Relaxed structures: P63/mmc MoSe2(0001) on Fmmm Cs2P3(111)

12 cells of MoSe2(0001) on 2 of Cs2P3(111), with [11-20] along [1-10]; the film is strained by +3.8% and −4.4% in the plane and +0.7% along its normal. The learned potential PET-MAD placed the film on the substrate, for up to three pairs of terminations. DFT then relaxed up to 6 Å on each side of the interface, with the rest of the substrate held and the rest of the film rigid, and the same atoms of each slab alone.

The interface (32 Cs, 48 Mo, 48 P and 96 Se atoms), relaxed in r2SCAN+rVV10:
224
Lattice="6.8602 0 0 -0.3927 16.4634 0 0 0 64" pbc="T T F"
Cs 3.482 2.453 7.58
Cs -0.145 10.684 7.58
P 0 1.278 7.729
P 3.234 9.509 7.729
Cs 5.48 6.579 7.973
Cs 1.854 14.811 7.973
P -0.024 3.247 8.558
P 2.003 7.982 8.57
P 3.21 11.478 8.558
P 5.237 16.213 8.57
P 4.328 0.212 10.215
P 0.702 8.443 10.215
P 5.599 3.701 10.26
P 1.972 11.933 10.26
Cs 2.172 5.139 10.984
Cs 5.406 13.371 10.984
P 4.324 2.178 11.082
P 0.697 10.41 11.082
Cs 0.839 0.955 11.234
Cs 4.072 9.187 11.234
Cs 0.36 7.944 13.841
Cs 3.594 16.175 13.841
P 3.72 6.709 13.964
P 0.093 14.94 13.964
Cs 5.878 3.72 14.077
Cs 2.252 11.951 14.077
P 2.448 5.161 14.737
P 5.682 13.393 14.737
P 0.486 0.426 14.856
P 3.72 8.658 14.856
P 1.177 5.589 16.413
P 4.411 13.82 16.413
P 6.075 0.853 16.532
P 2.448 9.085 16.532
Cs 2.645 2.295 17.191
Cs 5.878 10.527 17.191
P 1.177 7.538 17.304
P 4.411 15.769 17.304
Cs 4.537 6.303 17.428
Cs 0.91 14.534 17.428
Cs 0.753 5.094 20.069
Cs 3.986 13.326 20.069
P 4.112 3.859 20.192
P 0.486 12.091 20.192
Cs 6.271 0.87 20.305
Cs 2.645 9.102 20.305
P 2.841 2.312 20.965
P 6.075 10.544 20.965
P 4.112 5.809 21.084
P 0.486 14.04 21.084
P 1.57 2.739 22.641
P 4.804 10.971 22.641
P 2.841 6.236 22.76
P 6.075 14.467 22.76
Cs 6.271 7.677 23.419
Cs 2.645 15.909 23.419
P 1.57 4.688 23.532
P 4.804 12.92 23.532
Cs 4.929 3.454 23.656
Cs 1.303 11.685 23.656
Cs 1.1 2.229 26.292
Cs 4.485 10.464 26.315
P 4.472 0.993 26.439
P 0.983 9.236 26.384
Cs 3.116 6.25 26.57
Cs 6.247 14.47 26.57
P 6.588 7.685 27.22
P 2.803 15.904 27.232
P 4.461 2.946 27.34
P 1.012 11.192 27.287
P 5.346 8.156 28.922
P 6.576 11.655 28.944
P 1.491 16.364 28.889
P 3.127 3.398 28.973
P 1.865 1.852 29.766
Cs 6.495 4.8 29.836
Cs 1.912 8.848 29.813
P 5.362 10.112 29.799
Cs 2.973 13.131 29.818
Cs 5.244 0.626 29.921
Se 3.224 0.883 33.159
Se 6.671 0.882 33.19
Se 1.444 3.642 33.18
Se 4.872 3.628 33.178
Se 3.083 6.384 33.205
Se 6.519 6.383 33.215
Se 4.733 9.098 33.215
Se 2.956 11.823 33.211
Se 6.388 11.841 33.187
Se 1.181 14.59 33.166
Se 4.614 14.595 33.171
Se 1.29 9.107 33.251
Mo 4.948 0.002 34.83
Mo 3.171 2.736 34.827
Mo 6.607 2.745 34.836
Mo 2.908 13.715 34.832
Mo 6.343 13.713 34.836
Mo 1.147 16.454 34.826
Mo 1.39 5.487 34.863
Mo 4.816 5.482 34.852
Mo 3.038 8.23 34.889
Mo 6.448 8.228 34.886
Mo 1.242 10.979 34.874
Mo 4.697 10.964 34.86
Se 3.227 0.88 36.492
Se 6.661 0.875 36.485
Se 1.446 3.612 36.501
Se 4.87 3.61 36.495
Se 3.092 6.356 36.526
Se 6.512 6.353 36.526
Se 1.298 9.118 36.541
Se 4.732 9.121 36.546
Se 2.961 11.867 36.511
Se 6.381 11.873 36.521
Se 1.185 14.601 36.491
Se 4.61 14.605 36.486
Se 1.511 0.062 39.78
Se 4.941 0.062 39.78
Se 3.161 2.806 39.78
Se 6.591 2.806 39.78
Se 1.38 5.55 39.78
Se 4.811 5.55 39.78
Se 3.03 8.293 39.78
Se 6.46 8.293 39.78
Se 1.25 11.037 39.78
Se 4.68 11.037 39.78
Se 2.899 13.781 39.78
Se 6.329 13.781 39.78
Mo 3.212 0.948 41.444
Mo 6.642 0.948 41.444
Mo 1.431 3.692 41.444
Mo 4.862 3.692 41.444
Mo 3.081 6.436 41.444
Mo 6.511 6.436 41.444
Mo 1.301 9.18 41.444
Mo 4.731 9.18 41.444
Mo 2.95 11.924 41.444
Mo 6.38 11.924 41.444
Mo 1.17 14.667 41.444
Mo 4.6 14.667 41.444
Se 1.511 0.062 43.107
Se 4.942 0.062 43.107
Se 3.161 2.806 43.107
Se 6.591 2.806 43.107
Se 1.381 5.55 43.107
Se 4.811 5.55 43.107
Se 3.03 8.294 43.107
Se 6.46 8.294 43.107
Se 1.25 11.037 43.107
Se 4.68 11.037 43.107
Se 2.899 13.781 43.107
Se 6.329 13.781 43.107
Se 3.215 0.961 46.395
Se 6.646 0.961 46.395
Se 1.435 3.705 46.395
Se 4.865 3.705 46.395
Se 3.084 6.449 46.395
Se 6.515 6.449 46.395
Se 1.304 9.193 46.395
Se 4.734 9.193 46.395
Se 2.954 11.937 46.395
Se 6.384 11.937 46.395
Se 1.173 14.68 46.395
Se 4.603 14.68 46.395
Mo 1.514 0.075 48.058
Mo 4.944 0.075 48.058
Mo 3.164 2.819 48.058
Mo 6.594 2.819 48.058
Mo 1.384 5.563 48.058
Mo 4.814 5.563 48.058
Mo 3.033 8.307 48.058
Mo 6.463 8.307 48.058
Mo 1.253 11.051 48.058
Mo 4.683 11.051 48.058
Mo 2.902 13.795 48.058
Mo 6.332 13.795 48.058
Se 3.215 0.961 49.721
Se 6.645 0.961 49.721
Se 1.435 3.705 49.721
Se 4.865 3.705 49.721
Se 3.084 6.449 49.721
Se 6.514 6.449 49.721
Se 1.304 9.193 49.721
Se 4.734 9.193 49.721
Se 2.953 11.936 49.721
Se 6.383 11.936 49.721
Se 1.173 14.68 49.721
Se 4.603 14.68 49.721
Se 1.499 0.046 53.045
Se 4.929 0.046 53.045
Se 3.149 2.79 53.045
Se 6.579 2.79 53.045
Se 1.368 5.534 53.045
Se 4.798 5.534 53.045
Se 3.018 8.277 53.045
Se 6.448 8.277 53.045
Se 1.237 11.021 53.045
Se 4.667 11.021 53.045
Se 2.887 13.765 53.045
Se 6.317 13.765 53.045
Mo 3.201 0.93 54.699
Mo 6.631 0.93 54.699
Mo 1.421 3.674 54.699
Mo 4.851 3.674 54.699
Mo 3.071 6.418 54.699
Mo 6.501 6.418 54.699
Mo 1.29 9.162 54.699
Mo 4.72 9.162 54.699
Mo 2.94 11.906 54.699
Mo 6.37 11.906 54.699
Mo 1.159 14.65 54.699
Mo 4.589 14.65 54.699
Se 1.502 0.047 56.357
Se 4.932 0.047 56.357
Se 3.152 2.791 56.357
Se 6.582 2.791 56.357
Se 1.371 5.535 56.357
Se 4.801 5.535 56.357
Se 3.021 8.278 56.357
Se 6.451 8.278 56.357
Se 1.24 11.022 56.357
Se 4.67 11.022 56.357
Se 2.89 13.766 56.357
Se 6.32 13.766 56.357

The strained slab of P63/mmc MoSe2(0001) alone (48 Mo and 96 Se atoms), relaxed in r2SCAN+rVV10:
144
Lattice="6.8602 0 0 -0.3927 16.4634 0 0 0 38.4" pbc="T T F"
Se 3.211 0.877 7.62
Se 6.641 0.877 7.62
Se 1.43 3.621 7.62
Se 4.86 3.621 7.62
Se 3.08 6.365 7.62
Se 6.51 6.365 7.62
Se 1.299 9.109 7.62
Se 4.729 9.109 7.62
Se 2.949 11.853 7.62
Se 6.379 11.853 7.62
Se 1.169 14.597 7.62
Se 4.599 14.597 7.62
Mo 3.16 2.736 9.278
Mo 6.59 2.736 9.278
Mo 1.379 5.48 9.278
Mo 4.81 5.48 9.278
Mo 3.029 8.224 9.278
Mo 6.459 8.224 9.278
Mo 1.249 10.968 9.278
Mo 4.679 10.968 9.278
Mo 2.898 13.712 9.278
Mo 6.328 13.712 9.278
Mo 1.118 16.456 9.278
Mo 4.548 16.456 9.278
Se 3.211 0.876 10.937
Se 6.641 0.876 10.937
Se 1.431 3.62 10.937
Se 4.861 3.62 10.937
Se 3.08 6.364 10.937
Se 6.51 6.364 10.937
Se 1.3 9.107 10.937
Se 4.73 9.107 10.937
Se 2.949 11.851 10.937
Se 6.379 11.851 10.937
Se 1.169 14.595 10.937
Se 4.599 14.595 10.937
Se 3.146 2.717 14.228
Se 6.576 2.717 14.228
Se 1.365 5.461 14.228
Se 4.796 5.461 14.228
Se 3.015 8.205 14.228
Se 6.445 8.205 14.228
Se 1.235 10.949 14.228
Se 4.665 10.949 14.228
Se 2.884 13.693 14.228
Se 6.314 13.693 14.228
Se 1.104 16.436 14.228
Se 4.534 16.436 14.228
Mo 3.197 0.859 15.892
Mo 6.627 0.859 15.892
Mo 1.417 3.603 15.892
Mo 4.847 3.603 15.892
Mo 3.066 6.347 15.892
Mo 6.496 6.347 15.892
Mo 1.286 9.091 15.892
Mo 4.716 9.091 15.892
Mo 2.935 11.835 15.892
Mo 6.365 11.835 15.892
Mo 1.155 14.579 15.892
Mo 4.585 14.579 15.892
Se 3.146 2.717 17.555
Se 6.576 2.717 17.555
Se 1.366 5.461 17.555
Se 4.796 5.461 17.555
Se 3.015 8.205 17.555
Se 6.445 8.205 17.555
Se 1.235 10.949 17.555
Se 4.665 10.949 17.555
Se 2.884 13.693 17.555
Se 6.314 13.693 17.555
Se 1.104 16.437 17.555
Se 4.534 16.437 17.555
Se 3.2 0.872 20.843
Se 6.631 0.872 20.843
Se 1.42 3.616 20.843
Se 4.85 3.616 20.843
Se 3.07 6.36 20.843
Se 6.5 6.36 20.843
Se 1.289 9.104 20.843
Se 4.719 9.104 20.843
Se 2.939 11.848 20.843
Se 6.369 11.848 20.843
Se 1.158 14.592 20.843
Se 4.588 14.592 20.843
Mo 3.149 2.73 22.506
Mo 6.579 2.73 22.506
Mo 1.369 5.474 22.506
Mo 4.799 5.474 22.506
Mo 3.018 8.218 22.506
Mo 6.448 8.218 22.506
Mo 1.238 10.962 22.506
Mo 4.668 10.962 22.506
Mo 2.887 13.706 22.506
Mo 6.317 13.706 22.506
Mo 1.107 16.45 22.506
Mo 4.537 16.45 22.506
Se 3.2 0.872 24.169
Se 6.63 0.872 24.169
Se 1.42 3.616 24.169
Se 4.85 3.616 24.169
Se 3.069 6.36 24.169
Se 6.499 6.36 24.169
Se 1.289 9.104 24.169
Se 4.719 9.104 24.169
Se 2.938 11.848 24.169
Se 6.369 11.848 24.169
Se 1.158 14.592 24.169
Se 4.588 14.592 24.169
Se 3.134 2.701 27.493
Se 6.564 2.701 27.493
Se 1.353 5.445 27.493
Se 4.783 5.445 27.493
Se 3.003 8.189 27.493
Se 6.433 8.189 27.493
Se 1.222 10.933 27.493
Se 4.652 10.933 27.493
Se 2.872 13.677 27.493
Se 6.302 13.677 27.493
Se 1.091 16.421 27.493
Se 4.522 16.421 27.493
Mo 3.187 0.842 29.147
Mo 6.617 0.842 29.147
Mo 1.406 3.586 29.147
Mo 4.836 3.586 29.147
Mo 3.056 6.329 29.147
Mo 6.486 6.329 29.147
Mo 1.275 9.073 29.147
Mo 4.705 9.073 29.147
Mo 2.925 11.817 29.147
Mo 6.355 11.817 29.147
Mo 1.144 14.561 29.147
Mo 4.574 14.561 29.147
Se 3.137 2.702 30.805
Se 6.567 2.702 30.805
Se 1.356 5.446 30.805
Se 4.786 5.446 30.805
Se 3.006 8.19 30.805
Se 6.436 8.19 30.805
Se 1.225 10.934 30.805
Se 4.655 10.934 30.805
Se 2.875 13.678 30.805
Se 6.305 13.678 30.805
Se 1.095 16.421 30.805
Se 4.525 16.421 30.805
